Crystal record: Ca3NbCAs2 (P-6m2)

This crystal was modelled from Ca3TiCAs2 (P-6m2; itself a randomly generated crystal) by replacing Ti by Nb.

Method
PBE: plane-wave DFT (Quantum ESPRESSO), gave the structure
MACE-MPA-0: machine-learned potential, relaxed for itself
r2SCAN: meta-GGA DFT (our DFT code), relaxed for itself

Computing times, on virtual CPUs of a shared Intel Xeon (Granite Rapids) server
Method | k-points | One run
PBE (Quantum ESPRESSO) | 12×12×3 | 78 s on 8 CPUs
r2SCAN (our DFT code) | 12×12×3 | not given
MACE-MPA-0 | n/a | under 1 s on 1 CPU
One run is the wall time to compute the 7-atom cell from scratch, at fixed geometry with those k-points, plus any analysis of its bands, orbitals and charges, which differs between methods.

A machine-learned potential finds that this structure, once disturbed, distorts and gains at least 156 meV per atom. The density of states is a broadened average over interpolated bands, and can be 20% or more from the value at the Fermi level itself. The formation energy's elemental references include diamond-cubic C.

Structure
data_Ca3NbCAs2
_symmetry_space_group_name_H-M 'P-6m2'
_symmetry_Int_Tables_number 187
_cell_length_a 3.709
_cell_length_b 3.709
_cell_length_c 13.535
_cell_angle_alpha 90
_cell_angle_beta 90
_cell_angle_gamma 120
loop_
_atom_site_label
_atom_site_fract_x
_atom_site_fract_y
_atom_site_fract_z
C1 0.6667 0.3333 0
Ca1 0.6667 0.3333 0.2021
Ca2 0.3333 0.6667 0.5
Nb1 0 0 0
As1 0 0 0.3483

Properties
Property | PBE | MACE-MPA-0 | r2SCAN
Formation energy (eV/atom) | −0.372 | −0.298 | −0.493
Volume per atom (Å³) | 23.04 | 22.75 | 22.99
Density of states at E_F (states/eV per atom) | 0.60 | n/a | 0.56

It has no band gap in PBE, and the states at the Fermi level are mainly As p and Nb d.

Stability
At 0 K, MACE-MPA-0 finds it unstable against strain.